Relaxed crystal structures

Ti4Sb2O (I4/mmm), relaxed in r2SCAN:
{"group": "I4/mmm", "cell": {"a": 4.163, "c": 13.962}, "sites": [["Ti", "4c", 0, 0.5, 0], ["Ti", "4e", 0, 0, 0.1517], ["Sb", "4e", 0, 0, 0.3551], ["O", "2a", 0, 0, 0]]}

Ti2Nb4O (C2/m), relaxed in r2SCAN:
{"group": "C2/m", "cell": {"a": 4.905, "b": 3.131, "c": 14.184, "beta": 90.94}, "sites": [["Ti", "4i", 0.6778, 0, 0.0898], ["Nb", "4i", 0.2323, 0, 0.253], ["Nb", "4i", 0.7448, 0, 0.4182], ["O", "2a", 0, 0, 0]]}
